Relaxed structures: amorphous Hf70Al30 oxynitride with 32% N

A learned potential made each cell by melting and quenching, and DFT then relaxed it at 0 K.

A cell of the glass, with its volume free (Al12Hf27N20O42), relaxed in r2SCAN+rVV10:
101
Lattice="10.7177 0 0 0 10.7177 0 0 0 10.7177" pbc="T T T"
N 4.905 3.234 0.086
N 3.345 1.183 0.219
N 0.714 2.582 0.178
Hf 7.39 6.797 0.237
O 9.368 7.398 0.211
O 5.367 6.814 0.294
O 0.964 10.358 0.277
Hf 6.978 2.834 0.423
N 3.425 8.794 0.422
O 1.156 6.696 0.533
Hf 7.43 10.212 0.515
Hf 1.435 4.546 0.938
O 3.29 5.37 1.117
Hf 10.374 1.027 1.174
N 8.84 2.584 1.33
Al 10.439 6.858 1.542
Hf 2.718 10.412 1.467
O 7.196 8.346 1.64
Hf 4.954 8.316 1.677
Hf 4.213 2.574 1.896
O 5.696 10.255 1.872
O 10.643 5.179 2.237
O 7.706 5.936 2.227
O 8.814 10.67 2.241
O 6.353 2.246 2.326
O 2.265 3.373 2.456
N 0.986 0.177 2.729
Al 3.735 5.642 2.839
O 9.81 7.919 2.759
O 4.735 4.225 3.03
O 5.081 6.771 3.003
O 3.536 9.007 3.039
N 3.614 1.053 3.158
O 10.513 2.451 3.326
Hf 8.314 1.746 3.445
Al 10.026 4.125 3.542
Hf 7.904 7.612 3.454
Hf 10.341 9.747 3.634
Hf 5.307 0.033 3.846
Hf 1.776 1.788 3.778
Hf 6.513 4.853 3.84
O 2.402 6.174 3.839
O 8.333 3.771 3.968
O 6.751 9.106 4.268
O 0.865 8.538 4.587
N 6.86 1.028 4.83
N 9.546 0.43 4.89
Hf 2.889 8.227 4.87
N 7.038 6.497 4.965
O 0.048 4.618 5.104
Al 1.706 5.368 5.291
O 5.89 3.937 5.422
O 9.045 8.219 5.414
N 4.469 9.628 5.435
Al 5.78 8.147 5.518
O 4.42 7.028 5.678
N 1.998 1.482 5.815
Hf 8.021 10.145 6.09
N 2.872 4.423 6.27
O 1.917 6.843 6.302
Hf 6.322 2.354 6.444
O 2 9.349 6.543
Hf 0.145 0.941 6.57
Hf 0.256 8.126 6.579
Al 9.776 4.311 6.717
Hf 8.004 6.789 6.746
Hf 3.486 10.634 6.843
N 4.508 1.734 6.904
Al 2.966 2.76 6.851
O 8.004 4.589 7.019
N 6.756 8.508 7.075
N 10.056 6.232 7.167
N 9.973 2.548 7.332
Hf 3.797 5.943 7.257
N 9.86 9.906 7.328
O 7.593 0.876 7.458
O 5.497 5.398 8.276
O 4.072 7.83 8.42
O 1.263 0.6 8.512
O 6.242 2.956 8.479
Al 5.591 8.841 8.532
O 4.672 10.39 8.533
Al 8.76 1.593 8.571
Al 7.163 4.533 8.618
O 2.907 2.642 8.677
N 0.763 8.057 8.814
O 8.053 6.375 8.937
Hf 4.751 1.674 9.236
O 2.917 5.633 9.229
Hf 10.174 6.503 9.227
Hf 10.707 9.944 9.232
O 8.446 3.129 9.466
Al 1.932 1.695 9.827
Hf 2.549 7.607 9.833
O 6.717 8.814 9.958
N 9.151 0.346 10.104
O 10.51 4.843 10.224
Hf 4.674 5.118 10.216
O 6.459 1.018 10.385
O 6.899 4.824 10.468
Al 9.76 3.331 10.612

A cell of the glass, with its volume free (Al11Hf27N19O42), relaxed in r2SCAN+rVV10:
99
Lattice="10.6515 0 0 0 10.6515 0 0 0 10.6515" pbc="T T T"
N 4.564 3.345 0.156
Hf 1.765 6.901 0.402
Hf 3.622 9.458 0.389
Hf 8.589 2.94 0.512
O 3.087 5.462 0.456
O 6.788 2.109 0.636
Al 2.841 3.731 0.647
O 8.898 5.021 0.7
Al 9.22 10.011 0.798
O 4.179 0.705 0.868
Al 0.414 1.687 0.928
O 8.096 7.52 0.987
O 7.447 10.053 1.03
N 5.883 5.651 1.24
O 5.355 8.591 1.32
O 2.99 7.918 1.659
O 0.413 6.873 1.886
O 1.428 0.803 2.01
O 9.988 2.668 1.98
Hf 5.64 3.614 1.963
Hf 7.771 5.937 2.262
Hf 5.919 10.486 2.305
O 2.921 3.373 2.399
O 9.89 9.98 2.399
O 7.616 3.722 2.451
Hf 4.666 6.867 2.738
Hf 3.224 1.306 2.755
O 3.925 10.067 2.862
N 5.297 1.842 3.03
Al 1.272 7.264 3.387
O 2.695 6.171 3.457
O 4.994 4.795 3.694
N 6.634 6.972 3.657
Hf 0.548 10.555 3.72
Hf 9.395 3.25 3.916
Hf 2.551 4.359 4.132
N 8.614 5.221 4.238
O 1.719 8.86 4.194
O 0.61 4.249 4.327
N 6.208 10.257 4.286
O 4.441 8 4.386
N 2.394 0.881 4.521
O 10.526 1.622 4.578
O 8.072 1.722 4.698
O 0.334 6.913 4.844
Hf 6.031 1.604 4.853
Hf 6.677 5.316 5.028
Hf 3.758 9.788 4.991
Hf 6.4 8.412 5.233
O 10.241 9.979 5.501
Al 9.336 0.881 5.677
Hf 9.919 5.527 5.928
O 6.273 3.482 5.956
O 3.246 4.156 6.004
N 4.409 1.456 6.118
O 9.408 3.451 6.14
Hf 0.946 8.396 6.218
O 6.023 6.641 6.382
Hf 2.333 1.189 6.556
O 7.777 9.069 6.611
N 5.112 9.307 6.642
N 2.572 7.167 6.849
N 2.451 9.877 6.836
O 8.046 5.363 6.92
O 10.036 7.383 7.14
O 0.86 4.876 7.202
Al 2.568 5.399 7.157
O 8.717 1.106 7.332
Hf 4.723 3.122 7.355
Hf 7.916 3.249 7.539
Hf 6.434 10.394 7.81
Hf 3.805 8.339 7.934
Al 8.934 8.603 7.887
N 0.839 1.822 8.042
Al 6.779 6.239 7.964
N 6.317 1.849 8.219
O 10.426 9.742 8.226
O 3.542 4.672 8.449
O 6.246 4.554 8.522
Al 9.945 0.873 8.626
O 3.574 1.853 8.612
Hf 0.392 3.816 8.848
O 8.125 7.103 8.935
N 5.43 7.153 9.086
O 7.862 9.56 9.076
N 9.116 3.442 9.176
Al 2.055 1.584 9.409
Al 0.943 9.358 9.519
N 5.172 9.959 9.496
N 2.443 8.287 9.669
O 0.517 5.747 9.836
Hf 5.3 1.567 10.013
Hf 4.905 5.327 9.979
O 1.9 0.038 10.19
Hf 6.636 8.434 10.328
Hf 9.442 6.661 10.399
N 9.709 0.961 10.517
N 1.433 2.901 10.547
O 10.316 8.616 10.555

A cell of the glass, with its volume free (Al12Hf27N20O42), relaxed in r2SCAN+rVV10:
101
Lattice="10.5826 0 0 0 10.5826 0 0 0 10.5826" pbc="T T T"
O 0.311 3.862 0.005
O 1.39 0.833 0.148
O 9.758 7.232 0.157
Al 9.144 3.569 0.376
Hf 0.648 5.797 0.44
O 5.661 7.259 0.437
Al 8.556 10.277 0.392
Hf 6.63 5.405 0.684
Hf 5.866 9.308 0.66
O 4.272 0.312 0.783
N 2.636 5.694 0.759
O 7.926 8.737 0.991
N 3.323 2.974 1.134
O 6.642 1.977 1.399
Hf 1.325 2.43 1.359
N 8.507 4.983 1.463
Hf 2.317 10.023 1.455
O 3.501 8.267 1.648
O 9.592 2.675 1.861
O 4.945 5.18 1.92
O 8.852 0.403 1.976
Hf 8.87 7.253 2.108
Hf 4.854 2.227 2.326
Al 3.153 4.717 2.253
O 0.748 8.95 2.278
O 0.166 6.331 2.447
O 6.925 6.623 2.6
O 5.715 9.089 2.646
Al 7.923 1.887 2.745
N 1.489 0.872 2.845
N 1.429 3.955 2.841
Hf 4.78 7.126 2.913
Hf 10.049 4.108 3.306
Hf 10.239 10.39 3.268
Al 7.19 5.06 3.518
O 4.348 0.782 3.639
N 6.727 3.271 3.651
O 3.952 3.541 3.656
N 2.955 6.148 3.666
O 9.198 8.581 3.687
Hf 1.425 7.561 3.787
O 7.181 0.756 3.976
O 8.784 5.495 4.137
Al 2.665 0.508 4.293
O 9.324 2.207 4.268
Hf 5.83 9.993 4.418
N 2.646 9.207 4.474
Hf 2.269 4.38 4.737
O 5.926 5.532 4.709
O 5.215 7.909 4.771
Al 5.276 3.846 4.87
O 10.31 10.55 5.262
N 0.355 4.029 5.365
N 0.301 7.161 5.471
N 2.311 1.779 5.629
Hf 7.585 2.159 5.662
Hf 0.29 1.933 5.849
O 7.234 9.464 5.821
Al 6.299 6.839 5.948
Hf 9.209 8.651 5.865
O 3.849 4.183 6.023
O 5.609 2.513 6.1
Hf 9.446 5.409 6.138
Hf 3.621 8.629 6.21
O 4.737 10.457 6.313
N 8.092 6.998 6.484
O 2.972 6.632 6.649
N 8.257 3.802 6.658
Hf 3.81 2.023 7.076
O 5.464 8.063 7.088
N 7.863 0.939 7.286
O 5.768 5.533 7.272
Al 3.943 5.296 7.424
Hf 1.101 7.287 7.424
O 2.197 9.058 7.535
Hf 6.444 10.113 7.7
O 0.12 1.487 7.797
N 10.201 8.762 7.781
O 10.174 5.913 7.982
O 3.34 3.633 8.292
Hf 7.135 4.255 8.344
O 2.812 0.811 8.463
Al 9.066 1.421 8.565
O 5.326 1.273 8.748
Hf 5.83 7.204 8.844
Hf 8.979 7.387 8.847
O 7.414 8.672 8.791
Hf 1 10.332 8.815
N 4.119 6.088 9.103
N 7.48 5.934 9.395
O 1.444 6.81 9.407
N 4.737 9.067 9.444
Al 4.072 0.203 9.537
N 8.258 2.744 9.58
O 9.654 0.109 9.702
Al 6.572 1.999 10.144
N 5.825 3.788 10.058
Hf 3.812 4.266 10.12
O 1.987 9.168 10.22
O 6.997 0.201 10.277
Hf 3.179 7.464 10.299

A cell of the glass, with its volume free (Al12Hf27N20O42), relaxed in r2SCAN+rVV10:
101
Lattice="10.6406 0 0 0 10.6406 0 0 0 10.6406" pbc="T T T"
O 0.298 0.561 0.04
N 0.533 3.415 0.129
O 1.99 5.764 0.069
Al 9.089 0.394 0.184
O 4.258 4.554 0.454
O 8.594 2.199 0.646
O 2.737 1.862 0.749
N 5.83 2.432 0.703
Hf 2.627 7.787 0.809
Hf 7.982 6.392 0.934
Hf 2.454 3.897 1.06
Hf 6.168 9.095 1.108
N 7.929 10.295 1.42
Hf 1.348 0.493 1.91
Hf 10.106 3.563 1.932
N 5.163 0.125 1.953
Hf 6.83 1.307 2.142
Hf 5.443 4.127 2.129
O 9.503 5.587 2.099
O 4.576 8.224 2.192
O 2.248 9.342 2.258
N 1.904 6.893 2.504
O 7.283 8.049 2.544
N 6.9 5.548 2.642
O 1.218 4.261 2.759
O 4.427 5.743 2.818
O 10.485 9.786 2.836
O 3.469 3.518 2.898
N 0.317 1.893 2.952
Hf 8.564 9.577 3.341
O 2.76 0.89 3.396
Hf 3.923 9.841 3.378
O 6.128 2.78 3.516
O 8.926 3.623 3.704
Hf 5.672 7.068 3.686
Hf 0.906 8.104 3.727
Hf 2.66 5.539 3.775
N 7.953 0.898 3.906
Hf 8.51 5.573 3.934
O 9.455 7.69 4.173
Hf 2.13 2.605 4.285
Hf 9.659 1.861 4.593
O 5.367 9.067 4.594
Al 6.749 2.084 5.047
N 1.28 6.418 5.113
O 4.042 6.539 5.086
N 2.248 9.024 5.051
N 6.932 6.707 5.344
O 0.407 3.174 5.428
O 8.025 9.404 5.443
N 2.921 4.045 5.716
O 10.488 0.288 5.75
O 9.334 5.766 5.844
Al 8.589 7.595 5.842
O 5.813 0.8 5.896
O 2.657 1.407 5.963
Al 6.326 9.765 5.967
O 8.315 2.295 6.144
O 5.904 3.174 6.288
Hf 4.681 4.792 6.409
Hf 0.464 5.03 6.371
Hf 1.716 10.383 6.445
Hf 2.637 7.345 6.467
Al 6.109 7.11 6.985
Hf 9.205 10.386 7.318
N 6.003 8.818 7.531
Al 6.074 1.66 7.56
Hf 2.96 2.649 7.607
N 4.345 6.694 7.63
N 8.81 8.281 7.556
O 2.85 9.105 7.62
O 7.354 0.285 7.799
Al 8.689 2.801 7.767
N 0.993 6.519 7.887
O 6.737 5.851 8.059
O 0.48 9.762 8.067
O 1.216 3.584 8.184
O 9.359 4.366 8.163
N 4.214 4.089 8.263
O 9.786 1.607 8.427
O 4.564 1.409 8.504
O 1.888 1.137 8.682
O 7.175 2.686 8.661
Al 8.193 5.469 8.938
Hf 10.342 7.893 8.858
Hf 4.372 8.729 8.852
Al 7.273 9.247 8.889
Al 0.556 2.125 9.388
Hf 5.045 5.497 9.425
Hf 0.565 5.127 9.503
O 8.89 9.873 9.504
Al 1.552 10.136 9.573
O 5.846 9.997 9.905
N 9.516 6.329 9.957
O 4.312 7.279 10.292
O 7.147 7.866 10.34
N 3.226 9.839 10.335
Al 7.201 3.058 10.378
N 7.121 4.904 10.437
O 1.004 8.53 10.352
Hf 4.408 0.949 10.59

A cell of the glass, with its volume free (Al11Hf26N19O40), relaxed in r2SCAN+rVV10:
96
Lattice="10.5413 0 0 0 10.5413 0 0 0 10.5413" pbc="T T T"
O 5.85 0.813 0.2
Hf 9.967 5.69 0.39
N 3.905 8.73 0.468
Hf 7.903 0.447 0.571
N 4.168 3.663 0.558
O 8.305 4.214 0.648
O 5.754 6.404 0.584
Hf 2.056 3.182 0.657
O 8.52 7.062 0.779
Hf 2.116 7.817 0.967
O 7.125 9.056 1.268
Al 4.658 5.264 1.399
N 0.721 4.422 1.491
Hf 1.166 0.273 1.605
O 9.649 0.406 1.608
Hf 4.954 2.052 1.603
N 2.903 1.559 1.889
Hf 5.202 8.113 1.971
O 0.01 6.917 2.09
N 7.33 1.729 2.22
N 3.615 6.615 2.273
Hf 7.728 3.773 2.496
O 5.726 4.313 2.546
O 1.848 9.086 2.631
Hf 8.536 7.864 2.749
O 5.035 9.927 2.794
Hf 10.512 5.165 3.219
O 8.412 5.714 3.273
O 6.599 7.31 3.443
Hf 9.186 1.152 3.478
O 0.678 0.883 3.572
N 9.417 3.294 3.65
Al 3.154 1.592 3.693
N 8.225 9.813 3.845
Hf 6.35 0.36 3.919
N 4.908 2.087 3.863
Al 3.044 6.331 4.014
Al 5.21 3.898 4.237
O 9.707 7.696 4.434
Al 2.16 9.204 4.37
N 1.39 5.554 4.492
O 2.235 2.607 4.744
O 3.88 4.918 4.657
Al 7.235 6.103 4.699
O 2.965 0.177 4.795
O 7.4 1.791 5.023
N 6.755 4.332 5.203
N 2.765 7.734 5.245
O 0.72 9.519 5.432
O 5.655 9.989 5.549
O 9.581 1.016 5.596
Hf 1.046 1.169 5.679
Hf 9.178 3.425 5.679
Hf 9.205 9.366 5.694
Hf 0.715 7.12 5.78
Hf 2.257 4.26 5.957
O 9.349 5.387 5.992
O 7.503 7.375 5.996
Al 6.594 2.748 6.273
O 0.481 3.122 6.388
Hf 4.192 0.496 6.515
O 3.802 3.893 7.117
O 5.184 6.954 7.132
Hf 6.24 8.708 7.082
O 2.39 1.155 7.18
N 1.69 5.939 7.192
Al 8.639 6.536 7.174
N 9.844 7.901 7.206
O 7.879 10.117 7.17
O 5.418 1.902 7.282
O 8.114 2.718 7.352
Hf 3.22 7.501 7.514
N 4.329 9.487 7.734
O 10.441 0.454 8.001
Al 8.73 0.938 7.969
O 1.795 8.934 8.065
N 7.847 5.927 8.676
Hf 4.216 3.115 8.845
Al 1.247 5.248 8.813
Hf 1.672 0.423 8.994
O 6.01 4.087 9.04
Hf 5.717 6.249 9.061
O 3.681 6.394 9.144
Hf 0.06 8.468 9.051
Hf 8.106 3.932 9.17
O 10.14 4.483 9.175
N 6.305 8.417 9.156
O 2.249 3.834 9.267
O 3.611 1.18 9.426
O 8.282 1.639 9.554
Hf 4.828 9.877 9.733
N 0.873 6.764 9.938
O 8.894 9.399 9.866
Al 7.68 8.185 10.3
O 1.003 1.612 10.511
N 1.244 9.511 10.539

A cell of the glass, with its volume free (Al11Hf27N19O42), relaxed in r2SCAN+rVV10:
99
Lattice="10.6697 0 0 0 10.6697 0 0 0 10.6697" pbc="T T T"
Hf 10.217 2.24 0.129
O 6.181 6.783 0.375
Al 10.41 6.783 0.472
O 9.125 5.454 0.759
Hf 5.072 0.211 0.901
Hf 1.882 10.077 0.851
N 3.685 6.227 0.985
O 7.133 0.609 1.239
N 3.498 8.896 1.239
O 5.427 2.331 1.304
O 1.031 5.686 1.259
N 0.68 8.293 1.282
Hf 3.466 2.683 1.56
O 8.951 2.658 1.618
Hf 5.519 5.16 1.643
O 8.497 9.233 1.798
Al 7.101 2.391 2.018
Hf 2.261 7.136 2.131
N 3.344 0.662 2.174
Al 8.914 4.419 2.219
O 1.524 2.823 2.307
O 0.707 0.023 2.49
N 7.153 4.196 2.599
O 4.042 4.136 2.809
Hf 10.168 8.935 2.921
N 5.598 9.267 2.899
Al 3.799 9.571 3.051
Hf 7.266 10.343 3.179
O 9.369 7.158 3.332
Al 1.018 4.187 3.365
O 10.03 4.546 3.524
O 6.717 1.605 3.611
O 2.032 5.586 3.626
N 5.569 6.074 3.576
Hf 1.819 1.144 3.773
N 3.416 7.719 3.849
Al 3.771 5.703 4.011
Al 5.352 7.818 4.035
Al 6.744 4.812 4.243
O 9.009 10.171 4.161
O 2.798 10.138 4.474
O 1.381 3.122 4.822
N 0.413 8.522 4.913
O 3.823 1.969 5.008
O 0.33 0.917 5.107
Al 2.247 8.538 5.064
O 6.427 10.322 5.081
Hf 9.691 6.79 5.234
O 7.967 5.519 5.324
Hf 5.734 1.524 5.481
O 6.305 3.555 5.493
O 3.763 5.321 5.793
O 5.601 7.794 5.827
Hf 9.816 9.952 5.944
Hf 3.01 3.482 6.12
Al 0.245 2.364 6.199
N 8.565 8.186 6.243
O 2.809 8.072 6.671
O 9.361 3.269 6.758
O 0.391 6.141 6.838
Hf 6.65 9.274 6.832
O 8.07 0.205 6.854
Hf 7.563 4.487 6.988
O 5.28 0.262 7.137
Hf 4.537 6.68 7.272
O 10.4 0.982 7.382
N 1.383 3.306 7.411
O 4.041 2.893 7.714
O 2.229 0.64 7.768
O 6.867 2.684 8.027
O 10.466 8.8 7.966
N 5.921 5.321 8.108
Hf 1.552 7.516 8.142
Al 8.94 7.759 8.094
Hf 8.6 1.603 8.168
N 8.701 5.82 8.193
Hf 10.567 4.611 8.264
O 4.978 8.432 8.325
Hf 3.822 10.256 8.384
O 7.619 8.848 8.626
Hf 0.616 10.501 8.827
N 3.213 6.438 8.885
Hf 2.429 2.346 9.078
Hf 5.388 3.615 9.108
O 9.29 3.226 9.323
N 2.147 9.148 9.386
O 0.546 6.246 9.505
N 9.232 0.504 9.839
N 4.059 0.858 9.911
O 0.957 3.689 9.965
Hf 7.696 5.887 10.027
O 9.035 7.687 10.214
N 3.603 3.626 10.341
N 1.225 1.084 10.362
Hf 2.356 5.284 10.379
Hf 4.476 7.792 10.44
O 6.617 4.264 10.616
O 5.938 9.365 10.562
Hf 7.977 9.583 10.567
